Relaxed structures from a DFT study of interstitial O in amorphous In-Ga-Zn oxide (In:Ga:Zn = 5:1:3)

They can include metastable forms and reference structures, such as a clean host or a free molecule. Learned potentials proposed many of the starting structures, and made any amorphous part.

A periodic cell (Ga8In40O97Zn24), relaxed in r2SCAN:
169
Lattice="12.8931 0 0 0 12.8931 0 0 0 12.8931" pbc="T T T"
O 4.112 10.175 0.142
O 7.655 3.014 0.18
O 7.255 10.87 0.215
Zn 9.295 1.906 0.44
O 5.741 8.032 0.433
O 11.989 8.31 0.463
In 1.618 4.846 0.675
O 4.272 2.605 0.938
O 3.524 5.879 0.901
In 6.237 1.613 1.002
O 8.976 8.495 0.973
O 12.421 2.827 1.072
In 3.768 7.994 1.243
O 8.272 0.636 1.515
O 9.638 5.617 1.517
Zn 0.541 7.691 1.467
O 12.802 5.755 1.634
Zn 0.996 11.754 1.618
O 6.228 5.465 1.653
Zn 7.11 8.861 1.686
In 10.811 9.751 1.72
Zn 4.494 11.244 1.718
In 7.995 4.282 1.869
O 5.497 12.841 1.977
Zn 2.843 1.895 2.067
O 9.671 2.9 2.138
In 7.515 11.681 2.198
O 1.312 0.71 2.281
In 4.516 4.307 2.27
In 11.256 4.33 2.255
Ga 9.373 7.203 2.311
O 2.375 3.801 2.37
Ga 12.588 1.624 2.478
O 2.011 8.061 2.556
O 5.987 10.207 2.599
O 12.579 10.671 2.565
O 2.694 11.145 2.57
O 11.258 0.424 2.839
O 6.366 2.928 2.834
O 9.294 10.686 2.875
O 7.875 7.814 3.246
O 4.654 7.88 3.161
O 10.726 8.07 3.22
In 9.274 1.139 3.419
In 6.235 6.552 3.578
O 12.52 2.989 3.729
O 3.768 1.457 3.771
Zn 1.229 4.146 3.848
In 1.447 9.792 3.757
O 7.772 5.077 3.912
Zn 5.547 0.454 4.036
O 10.908 5.291 4.109
O 7.42 12.865 4.065
O 4.525 5.306 4.199
In 2.702 12.556 4.172
In 2.958 7.018 4.285
Zn 9.282 9.249 4.344
In 11.622 11.863 4.377
In 12.163 6.846 4.518
In 5.166 9.648 4.457
O 1.192 5.881 4.618
In 7.064 3.233 4.842
O 0.266 8.595 4.862
O 0.955 11.564 4.9
O 4.557 11.668 4.928
O 9.099 2.595 4.996
O 3.138 9.128 4.985
O 7.278 9.925 5.223
O 9.793 12.838 5.199
O 10.694 10.231 5.34
Zn 10.412 4.024 5.418
Zn 8.439 5.897 5.495
Zn 0.104 2.383 5.643
O 1.769 3.305 5.587
O 5.941 7.565 5.625
In 3.653 2.349 5.728
O 12.256 0.624 5.842
O 5.771 1.843 5.8
In 8.065 11.78 5.78
O 8.85 7.707 6.062
O 2.81 0.474 6.164
O 6.867 4.699 6.403
O 3.142 6.682 6.425
In 5.063 5.829 6.513
Ga 7.261 8.57 6.481
In 12.095 9.263 6.525
Zn 2.026 5.027 6.588
O 11.785 7.081 6.638
In 10.305 1.314 6.689
O 11.544 3.094 6.768
O 9.544 5.03 6.876
Zn 2.864 8.612 6.858
In 0.925 12.558 6.891
O 3.95 3.986 6.984
In 4.184 11.862 7.111
O 6.388 12.046 7.153
O 12.459 11.078 7.643
O 8.536 1.921 7.733
O 1.111 8.692 7.693
O 4.252 9.743 7.677
O 8.956 11.509 7.707
In 6.488 1.223 7.793
In 9.944 7.038 7.792
In 8.056 4.161 8.115
Zn 11.937 4.263 8.192
O 0.907 5.134 8.21
O 7.157 9.038 8.22
O 2.283 11.639 8.212
O 1.101 1.314 8.297
O 4.562 0.631 8.505
In 0.047 7.058 8.489
O 10.897 8.87 8.472
O 5.26 5.73 8.634
Ga 4.663 3.977 8.698
In 10.649 10.99 8.717
O 10.979 0.784 8.769
In 7.287 11.072 8.927
O 6.278 3.119 8.971
Zn 2.841 1.241 9.076
O 11.26 5.822 9.098
O 8.41 6.228 9.059
In 1.018 10.238 9.129
Ga 12.574 1.482 9.354
Ga 4.348 9.664 9.481
O 7.212 0.259 9.66
O 3.265 3.262 9.662
Zn 7.18 7.7 9.652
In 9.113 1.174 9.812
O 12.546 3.257 9.917
O 8.824 3.374 10.048
In 1.535 4.475 10.183
O 2.661 6.327 10.22
O 5.476 11.016 10.213
Zn 4.569 6.38 10.299
O 0.345 8.229 10.288
Zn 5.288 0.208 10.438
O 5.198 8.25 10.364
O 2.712 9.865 10.388
O 12.198 10.791 10.364
O 9.572 11.899 10.43
In 9.798 5.34 10.593
O 7.867 9.332 10.89
O 3.283 0.776 11.005
In 6.915 3.497 11.134
O 12.864 0.806 11.152
Ga 1.59 7.31 11.3
O 10.371 7.294 11.417
In 11.575 9.005 11.378
O 5.11 4.681 11.455
Zn 1.709 0.108 11.631
O 7.231 6.639 11.569
In 11.308 12.325 11.605
O 5.752 1.725 11.672
In 3.855 2.781 11.745
O 7.949 5.363 11.73
O 10.321 1.375 11.804
O 0.611 5.852 11.884
In 5.953 9.668 11.938
Zn 8.732 10.855 11.913
In 12.018 2.815 11.954
O 1.815 3.397 12.041
Zn 8.674 7.929 12.084
O 10.915 4.532 12.158
Ga 2.497 10.109 12.194
O 1.302 11.435 12.618
O 2.076 8.357 12.733
O 10.616 10.655 12.657
Zn 5.66 6.074 12.801
Zn 11.643 6.257 12.756

A periodic cell (Ga8In40O97Zn24), relaxed in HSE06:
169
Lattice="12.8931 0 0 0 12.8931 0 0 0 12.8931" pbc="T T T"
O 4.129 10.183 0.133
O 7.639 3.021 0.201
O 7.267 10.847 0.229
O 5.74 8.034 0.439
Zn 9.271 1.899 0.454
O 12.008 8.33 0.483
In 1.642 4.854 0.666
O 4.286 2.616 0.948
O 3.524 5.891 0.917
In 6.232 1.628 1.022
O 12.351 2.813 1.033
O 9.003 8.484 0.984
In 3.777 7.992 1.246
O 8.265 0.636 1.54
Zn 0.552 7.665 1.475
O 9.626 5.598 1.552
O 12.806 5.734 1.598
Zn 1.006 11.744 1.619
O 6.229 5.451 1.666
Zn 7.125 8.876 1.688
In 10.816 9.753 1.732
Zn 4.497 11.251 1.714
In 7.991 4.269 1.905
O 5.503 12.852 1.978
Zn 2.84 1.897 2.073
O 1.29 0.725 2.187
O 9.665 2.898 2.152
In 7.513 11.687 2.202
In 4.51 4.319 2.265
In 11.255 4.322 2.255
Ga 9.376 7.197 2.321
Ga 12.576 1.617 2.433
O 2.381 3.807 2.359
O 2.021 8.082 2.552
O 5.988 10.221 2.606
O 12.577 10.675 2.572
O 2.699 11.154 2.592
O 11.252 0.432 2.868
O 6.363 2.927 2.854
O 9.277 10.664 2.861
O 7.867 7.802 3.234
O 4.659 7.894 3.165
O 10.726 8.059 3.23
In 9.27 1.141 3.433
In 6.226 6.557 3.568
O 12.549 2.975 3.686
O 3.737 1.436 3.781
Zn 1.241 4.152 3.844
In 1.44 9.796 3.76
O 7.749 5.08 3.933
Zn 5.549 0.455 4.043
O 10.966 5.268 4.106
O 7.425 12.855 4.069
O 4.518 5.326 4.179
In 2.72 12.532 4.203
In 2.964 7.032 4.28
Zn 9.303 9.248 4.343
In 5.163 9.663 4.448
In 11.63 11.886 4.395
In 12.175 6.843 4.528
O 1.205 5.9 4.584
In 7.053 3.233 4.851
O 0.259 8.6 4.858
O 0.957 11.575 4.896
O 4.556 11.665 4.95
O 9.076 2.599 4.987
O 3.142 9.133 4.981
O 7.249 9.936 5.24
O 9.788 12.854 5.22
O 10.716 10.246 5.327
Zn 10.374 4.043 5.416
Zn 8.353 5.917 5.535
Zn 0.072 2.394 5.601
O 1.757 3.308 5.59
O 5.965 7.533 5.636
In 3.63 2.339 5.726
O 5.752 1.851 5.798
In 8.063 11.784 5.779
O 12.259 0.622 5.863
O 8.836 7.722 6.07
O 2.807 0.473 6.179
O 6.842 4.678 6.418
O 3.145 6.682 6.409
In 5.052 5.823 6.506
Ga 7.25 8.583 6.491
In 12.095 9.262 6.518
Zn 2.033 5.026 6.595
O 11.791 7.075 6.628
In 10.305 1.326 6.699
O 11.528 3.104 6.754
O 9.503 5.036 6.868
Zn 2.865 8.618 6.86
In 0.919 12.55 6.899
O 3.946 3.975 6.971
In 4.176 11.859 7.123
O 6.387 12.072 7.142
O 8.524 1.92 7.723
O 1.101 8.679 7.696
O 4.261 9.746 7.688
O 12.442 11.07 7.651
O 8.951 11.488 7.698
In 6.474 1.234 7.788
In 9.947 7.024 7.762
In 8.046 4.154 8.118
Zn 11.971 4.247 8.196
O 0.915 5.149 8.23
O 7.153 9.068 8.224
O 2.269 11.581 8.159
O 1.106 1.259 8.341
O 10.895 8.853 8.42
O 4.561 0.615 8.516
In 0.028 7.061 8.489
O 5.245 5.722 8.615
Ga 4.665 3.972 8.682
In 10.63 10.94 8.708
O 10.966 0.832 8.777
In 7.266 11.102 8.892
O 6.273 3.116 8.966
O 8.419 6.249 9.048
Zn 2.857 1.271 9.105
O 11.252 5.814 9.069
In 1.011 10.223 9.12
Ga 12.575 1.473 9.371
Ga 4.36 9.665 9.488
O 7.217 0.266 9.646
O 3.276 3.27 9.662
Zn 7.21 7.734 9.664
In 9.101 1.179 9.794
O 12.574 3.247 9.933
O 8.806 3.377 10.037
In 1.554 4.48 10.198
O 2.674 6.321 10.23
O 5.498 11.009 10.218
Zn 4.581 6.379 10.281
O 0.346 8.219 10.288
Zn 5.292 0.215 10.445
O 5.205 8.253 10.371
O 2.715 9.874 10.375
O 12.19 10.765 10.359
O 9.571 11.873 10.405
In 9.794 5.367 10.562
O 7.876 9.296 10.928
O 3.273 0.798 11.031
In 6.923 3.499 11.146
O 12.83 0.797 11.169
Ga 1.607 7.315 11.291
O 10.407 7.305 11.415
In 11.612 9.01 11.421
O 5.133 4.685 11.458
O 7.26 6.616 11.584
In 11.284 12.313 11.57
Zn 1.693 0.137 11.665
O 5.761 1.734 11.679
O 7.961 5.364 11.692
O 10.275 1.358 11.792
In 3.88 2.794 11.752
In 11.932 2.806 11.931
O 0.634 5.858 11.879
In 5.966 9.659 11.943
Zn 8.742 10.826 11.914
O 1.876 3.431 12.045
O 10.898 4.545 12.107
Zn 8.704 7.904 12.104
Ga 2.52 10.109 12.182
O 1.337 11.43 12.618
Zn 11.674 6.24 12.724
O 2.108 8.357 12.717
O 10.629 10.664 12.662
Zn 5.69 6.074 12.814

A periodic cell (Ga8In40O97Zn24, charge -1, net moment 1 μB), relaxed in r2SCAN:
169
Lattice="12.8931 0 0 0 12.8931 0 0 0 12.8931" pbc="T T T"
O 4.16 10.047 0.149
O 7.663 3.105 0.154
O 7.277 10.828 0.161
Zn 9.277 1.942 0.374
O 5.849 7.919 0.363
O 12.026 8.345 0.471
In 1.427 4.727 0.653
O 12.19 0.194 0.768
O 3.284 5.901 0.903
In 6.266 1.644 0.988
O 4.33 2.683 0.96
O 12.568 3.034 0.966
O 8.977 8.418 0.988
In 3.81 7.935 1.161
O 8.286 0.625 1.424
Zn 0.587 7.692 1.434
Zn 0.822 11.855 1.517
O 9.605 5.59 1.576
O 12.734 5.816 1.615
O 6.19 5.399 1.673
Zn 7.143 8.863 1.679
In 10.807 9.727 1.708
Zn 4.448 11.237 1.691
In 8.006 4.234 1.94
O 5.49 12.832 1.889
Zn 2.914 1.914 2.074
O 9.738 2.868 2.077
In 4.326 4.501 2.13
In 7.506 11.682 2.121
Ga 12.61 1.596 2.214
O 2.311 3.776 2.345
In 11.266 4.339 2.273
O 1.401 0.759 2.41
Ga 9.362 7.18 2.366
O 2.031 8.102 2.532
O 5.981 10.202 2.544
O 2.652 11.18 2.511
O 12.543 10.672 2.602
O 9.257 10.655 2.835
O 11.238 0.485 2.892
O 6.69 2.738 2.866
O 4.659 7.88 3.1
O 7.851 7.807 3.27
O 10.705 8.074 3.258
In 9.186 1.189 3.376
O 12.499 2.94 3.59
In 6.208 6.542 3.57
In 1.43 9.832 3.699
O 3.849 1.486 3.762
Zn 1.171 4.138 3.819
O 7.753 5.096 3.943
Zn 5.555 0.454 3.981
O 7.41 12.839 4.007
O 4.473 5.322 4.142
O 10.934 5.304 4.126
In 2.655 12.61 4.096
In 2.924 7.055 4.241
Zn 9.276 9.268 4.339
In 5.149 9.674 4.404
In 11.635 11.873 4.376
In 12.161 6.891 4.521
O 1.169 5.882 4.582
In 7.063 3.25 4.877
O 0.291 8.628 4.875
O 3.139 9.149 4.947
O 0.95 11.575 4.904
O 4.535 11.69 4.874
O 9.104 2.621 5
O 9.782 12.882 5.14
O 7.254 9.955 5.199
O 10.675 10.262 5.346
Zn 10.382 4.072 5.435
Zn 0.032 2.385 5.515
Zn 8.383 5.951 5.523
O 1.721 3.303 5.55
O 5.918 7.591 5.62
In 3.63 2.379 5.688
In 8.09 11.794 5.736
O 12.235 0.627 5.836
O 5.76 1.89 5.824
O 2.805 0.495 6.116
O 8.823 7.755 6.073
O 6.824 4.753 6.406
O 3.094 6.715 6.385
Zn 1.966 5.048 6.535
In 5.01 5.876 6.509
Ga 7.229 8.618 6.468
In 12.099 9.314 6.535
O 11.77 7.131 6.64
In 10.283 1.341 6.663
O 11.539 3.122 6.737
Zn 2.831 8.658 6.822
O 3.907 4.02 6.941
O 9.509 5.078 6.882
In 0.932 12.585 6.874
In 4.177 11.887 7.054
O 6.398 12.111 7.086
O 4.269 9.761 7.634
O 8.535 1.98 7.749
O 1.104 8.725 7.708
O 12.469 11.117 7.661
O 8.996 11.601 7.685
In 6.474 1.28 7.782
In 9.935 7.099 7.797
In 8.014 4.219 8.11
Zn 11.893 4.298 8.18
O 0.877 5.165 8.183
O 7.167 9.149 8.198
O 2.295 11.657 8.192
O 1.112 1.333 8.28
O 4.565 0.618 8.496
In 0.021 7.086 8.502
O 10.886 8.935 8.476
Ga 4.636 3.992 8.649
O 5.202 5.751 8.62
O 10.96 0.807 8.72
In 10.678 11.076 8.772
In 7.28 11.185 8.837
O 6.252 3.157 8.951
O 8.348 6.321 9.028
Zn 2.841 1.222 9.08
O 11.203 5.854 9.094
In 1.03 10.272 9.157
Ga 12.562 1.494 9.313
Ga 4.401 9.66 9.437
O 7.203 0.31 9.642
O 3.278 3.261 9.641
Zn 7.207 7.79 9.613
In 9.117 1.19 9.803
O 12.521 3.28 9.873
O 8.756 3.507 10.045
In 1.526 4.456 10.142
O 2.648 6.308 10.218
O 5.543 10.995 10.196
Zn 4.554 6.365 10.328
O 0.351 8.242 10.294
O 5.252 8.217 10.313
Zn 5.287 0.236 10.438
O 2.776 9.852 10.352
O 12.227 10.847 10.415
O 9.582 11.903 10.469
In 9.682 5.424 10.626
O 3.301 0.776 11.011
O 7.894 9.072 11.009
O 12.845 0.853 11.078
In 6.93 3.617 11.142
Ga 1.561 7.265 11.303
O 10.424 7.301 11.435
In 11.577 9.035 11.389
O 5.158 4.756 11.481
Zn 1.668 0.145 11.596
O 10.241 1.447 11.69
O 5.777 1.783 11.656
In 3.882 2.799 11.735
O 7.807 5.875 11.727
O 0.553 5.805 11.832
In 11.319 12.368 11.803
In 11.93 2.83 11.895
In 5.99 9.613 11.917
Zn 8.757 10.714 11.853
O 1.875 3.391 11.983
O 10.82 4.543 12.139
Zn 8.635 7.627 12.181
Ga 2.549 10.081 12.163
O 10.569 10.565 12.637
O 1.427 11.435 12.577
Zn 6.138 6.048 12.723
Zn 11.627 6.257 12.73
O 2.087 8.337 12.695

A periodic cell (Ga8In40O97Zn24, charge -1, net moment 1 μB), relaxed in HSE06:
169
Lattice="12.8931 0 0 0 12.8931 0 0 0 12.8931" pbc="T T T"
O 4.169 10.052 0.143
O 7.652 3.111 0.171
O 7.284 10.808 0.177
Zn 9.26 1.935 0.388
O 5.846 7.924 0.368
O 12.047 8.363 0.491
In 1.441 4.731 0.643
O 12.181 0.174 0.718
O 3.277 5.918 0.912
In 6.262 1.663 1.013
O 4.334 2.695 0.967
O 12.526 2.997 0.953
O 9.002 8.412 0.99
In 3.816 7.941 1.166
O 8.279 0.629 1.449
Zn 0.599 7.665 1.44
Zn 0.855 11.841 1.534
O 9.597 5.573 1.607
O 12.735 5.791 1.581
O 6.192 5.392 1.677
Zn 7.159 8.879 1.68
In 10.816 9.731 1.716
Zn 4.455 11.247 1.683
O 5.494 12.848 1.89
In 8.005 4.225 1.968
Zn 2.905 1.926 2.089
O 9.735 2.867 2.088
In 4.32 4.518 2.114
In 7.508 11.692 2.127
Ga 12.59 1.593 2.242
O 2.31 3.788 2.331
In 11.266 4.331 2.275
O 1.383 0.758 2.386
Ga 9.364 7.178 2.364
O 2.039 8.119 2.533
O 5.985 10.224 2.548
O 2.665 11.185 2.539
O 12.55 10.676 2.598
O 9.243 10.631 2.819
O 11.237 0.48 2.903
O 6.68 2.746 2.879
O 4.668 7.902 3.101
O 7.844 7.794 3.252
O 10.708 8.065 3.259
In 9.221 1.176 3.39
O 12.518 2.953 3.584
In 6.2 6.545 3.556
In 1.426 9.835 3.707
O 3.827 1.476 3.774
Zn 1.188 4.152 3.821
Zn 5.558 0.453 3.988
O 7.726 5.093 3.959
O 7.423 12.835 4.01
O 4.456 5.347 4.107
O 10.981 5.292 4.121
In 2.654 12.608 4.113
In 2.937 7.067 4.236
Zn 9.308 9.265 4.335
In 5.139 9.702 4.387
In 11.639 11.906 4.385
In 12.171 6.889 4.53
O 1.183 5.906 4.562
In 7.069 3.237 4.882
O 0.284 8.633 4.87
O 3.147 9.151 4.947
O 0.948 11.587 4.898
O 4.524 11.697 4.89
O 9.101 2.619 4.991
O 7.212 9.967 5.213
O 9.77 12.886 5.186
O 10.704 10.277 5.325
Zn 10.36 4.091 5.432
Zn 0.019 2.402 5.508
O 1.722 3.313 5.554
Zn 8.307 5.969 5.55
O 5.956 7.534 5.627
In 3.619 2.37 5.691
In 8.079 11.796 5.742
O 5.752 1.892 5.823
O 12.24 0.637 5.855
O 2.794 0.5 6.126
O 8.817 7.771 6.071
O 6.803 4.716 6.418
O 3.11 6.712 6.372
Zn 1.974 5.056 6.544
In 5.009 5.863 6.508
Ga 7.219 8.623 6.464
In 12.098 9.311 6.523
O 11.773 7.124 6.629
In 10.286 1.36 6.67
O 11.526 3.138 6.734
Zn 2.835 8.656 6.825
O 3.909 4.008 6.936
O 9.469 5.083 6.868
In 0.92 12.579 6.878
In 4.162 11.887 7.059
O 6.392 12.127 7.083
O 4.266 9.769 7.649
O 8.526 1.976 7.749
O 1.092 8.711 7.706
O 12.449 11.108 7.665
O 8.976 11.547 7.689
In 6.465 1.281 7.779
In 9.933 7.079 7.765
In 8.006 4.209 8.111
O 2.276 11.611 8.142
Zn 11.923 4.288 8.196
O 0.883 5.184 8.205
O 7.142 9.153 8.191
O 1.113 1.289 8.316
O 10.887 8.909 8.429
O 4.563 0.605 8.498
In 12.887 7.092 8.502
Ga 4.642 3.987 8.64
O 5.197 5.741 8.609
O 10.949 0.854 8.726
In 10.656 11.014 8.757
In 7.251 11.186 8.817
O 6.247 3.145 8.946
O 8.356 6.329 9.015
Zn 2.857 1.261 9.093
O 11.189 5.849 9.073
In 1.023 10.257 9.137
Ga 12.562 1.488 9.331
Ga 4.402 9.663 9.448
O 7.21 0.305 9.631
O 3.285 3.273 9.644
Zn 7.22 7.806 9.608
In 9.11 1.183 9.789
O 12.549 3.271 9.895
O 8.733 3.519 10.042
In 1.54 4.466 10.156
O 2.664 6.299 10.233
O 5.553 10.989 10.204
Zn 4.567 6.362 10.318
O 0.354 8.227 10.292
O 5.25 8.224 10.322
O 2.77 9.874 10.344
Zn 5.292 0.245 10.44
O 12.225 10.813 10.403
O 9.595 11.883 10.449
In 9.669 5.445 10.607
O 3.298 0.8 11.02
O 7.895 9.071 11.016
O 12.827 0.837 11.093
In 6.935 3.606 11.154
Ga 1.576 7.268 11.297
O 10.456 7.309 11.428
In 11.616 9.031 11.428
O 5.186 4.754 11.481
Zn 1.669 0.153 11.603
O 10.215 1.436 11.683
O 5.781 1.789 11.666
In 3.901 2.809 11.742
O 7.827 5.899 11.717
In 11.298 12.347 11.745
O 0.574 5.807 11.826
In 11.882 2.826 11.89
In 5.998 9.605 11.922
Zn 8.765 10.696 11.862
O 1.913 3.415 11.989
O 10.81 4.549 12.096
Zn 8.668 7.638 12.178
Ga 2.561 10.082 12.157
O 10.583 10.567 12.637
O 1.461 11.444 12.589
Zn 6.175 6.051 12.734
Zn 11.646 6.238 12.701
O 2.108 8.339 12.682

A periodic cell (Ga8In40O97Zn24, charge -2), relaxed in r2SCAN:
169
Lattice="12.8931 0 0 0 12.8931 0 0 0 12.8931" pbc="T T T"
O 7.584 3.118 0.131
O 4.209 10.052 0.136
O 7.301 10.913 0.152
Zn 9.234 1.984 0.376
O 5.902 7.953 0.367
O 12.691 0.308 0.494
O 12.06 8.416 0.535
In 1.474 4.738 0.656
O 4.249 2.621 0.911
O 3.345 5.851 0.933
In 6.205 1.643 1.003
O 12.486 3.029 0.964
O 9.017 8.493 1.014
In 3.86 7.888 1.147
Zn 0.625 7.68 1.419
O 8.222 0.689 1.457
O 9.6 5.604 1.541
Zn 0.867 11.804 1.508
O 6.216 5.472 1.645
O 12.745 5.818 1.571
Zn 7.158 8.861 1.707
Zn 4.45 11.222 1.687
In 10.819 9.778 1.753
In 7.974 4.267 1.928
O 5.467 12.827 1.921
Ga 12.579 1.498 2.125
Zn 2.874 1.902 2.123
O 9.651 2.905 2.089
In 4.425 4.41 2.143
In 7.502 11.71 2.14
In 11.261 4.316 2.242
Ga 9.393 7.191 2.347
O 2.346 3.781 2.351
O 1.397 0.745 2.548
O 2.062 8.089 2.524
O 6.003 10.212 2.549
O 2.666 11.162 2.526
O 12.556 10.704 2.633
O 6.411 2.914 2.822
O 11.202 0.488 2.889
O 9.245 10.686 2.876
O 4.684 7.892 3.094
O 7.876 7.796 3.266
O 10.714 8.085 3.27
In 9.254 1.166 3.39
O 12.491 2.926 3.539
In 6.218 6.547 3.571
In 1.44 9.816 3.699
O 3.844 1.477 3.8
Zn 1.157 4.108 3.791
O 7.745 5.078 3.943
Zn 5.529 0.427 4.013
O 7.401 12.877 4.029
O 4.491 5.328 4.142
O 10.925 5.307 4.083
In 2.641 12.594 4.114
In 2.937 7.027 4.218
Zn 9.29 9.265 4.362
In 5.151 9.665 4.4
In 11.632 11.924 4.368
In 12.167 6.878 4.509
O 1.171 5.86 4.557
In 7.009 3.229 4.853
O 0.321 8.599 4.874
O 3.149 9.129 4.943
O 4.546 11.671 4.89
O 9.058 2.624 4.976
O 0.966 11.535 4.952
O 7.235 9.95 5.222
O 9.752 12.876 5.205
O 10.71 10.273 5.323
Zn 12.887 2.379 5.438
Zn 10.348 4.083 5.387
O 1.701 3.286 5.537
Zn 8.347 5.944 5.53
O 5.923 7.563 5.624
In 3.592 2.349 5.733
O 12.224 0.629 5.825
In 8.071 11.791 5.761
O 5.739 1.871 5.86
O 2.829 0.438 6.147
O 8.81 7.76 6.055
O 6.807 4.723 6.396
O 3.087 6.699 6.366
Zn 1.929 5.045 6.511
In 4.995 5.845 6.504
Ga 7.211 8.604 6.487
In 12.126 9.33 6.513
O 11.773 7.123 6.613
In 10.256 1.385 6.653
O 11.529 3.152 6.687
Zn 2.813 8.627 6.806
O 9.494 5.066 6.86
In 0.916 12.592 6.87
O 3.869 4.006 6.956
In 4.204 11.871 7.072
O 6.407 12.089 7.132
O 4.225 9.766 7.638
O 1.105 8.754 7.713
O 12.492 11.123 7.677
O 8.995 11.492 7.707
In 6.456 1.253 7.821
O 8.501 1.997 7.759
In 9.935 7.099 7.759
In 7.992 4.215 8.11
Zn 11.879 4.354 8.124
O 1.133 1.377 8.195
O 0.861 5.227 8.161
O 7.101 9.096 8.221
O 2.289 11.753 8.32
O 10.929 8.92 8.426
In 12.87 7.137 8.517
O 4.547 0.559 8.585
O 5.209 5.716 8.609
O 10.932 0.87 8.652
Ga 4.583 3.972 8.666
In 10.704 11.057 8.789
O 6.205 3.122 8.944
In 7.314 11.124 8.89
O 8.352 6.313 8.976
O 11.176 5.884 9.083
Zn 2.682 0.744 9.197
Ga 12.555 1.575 9.182
In 1.049 10.279 9.197
Ga 4.444 9.598 9.431
O 7.238 0.286 9.666
O 3.269 3.298 9.722
Zn 7.24 7.747 9.684
In 9.149 1.197 9.82
O 12.508 3.347 9.795
O 8.689 3.528 10.073
In 1.516 4.468 10.112
O 2.692 6.299 10.188
O 5.54 10.976 10.199
Zn 4.602 6.325 10.34
O 5.302 8.191 10.342
O 0.383 8.265 10.312
O 2.814 9.756 10.327
Zn 5.301 0.159 10.442
O 12.236 10.848 10.418
O 9.661 11.966 10.475
In 9.646 5.469 10.634
O 12.785 0.911 10.886
O 7.95 9.233 10.938
O 3.069 0.675 11.134
In 6.819 3.462 11.086
Ga 1.623 7.271 11.268
O 10.513 7.356 11.438
O 5.235 4.78 11.495
In 11.667 9.097 11.481
O 7.848 6.179 11.637
O 10.237 1.478 11.737
O 5.68 1.685 11.652
In 3.732 2.643 11.718
In 11.993 2.83 11.848
O 0.603 5.824 11.815
In 11.407 12.437 11.828
In 6.044 9.64 11.929
Zn 8.803 10.846 11.875
Zn 1.403 0.264 11.987
O 1.741 3.354 11.985
O 10.838 4.548 12.075
Ga 2.608 10.046 12.135
Zn 8.75 7.823 12.154
O 1.407 11.28 12.56
Zn 6.233 6.075 12.683
Zn 11.672 6.234 12.683
O 2.163 8.288 12.69
O 10.607 10.662 12.691
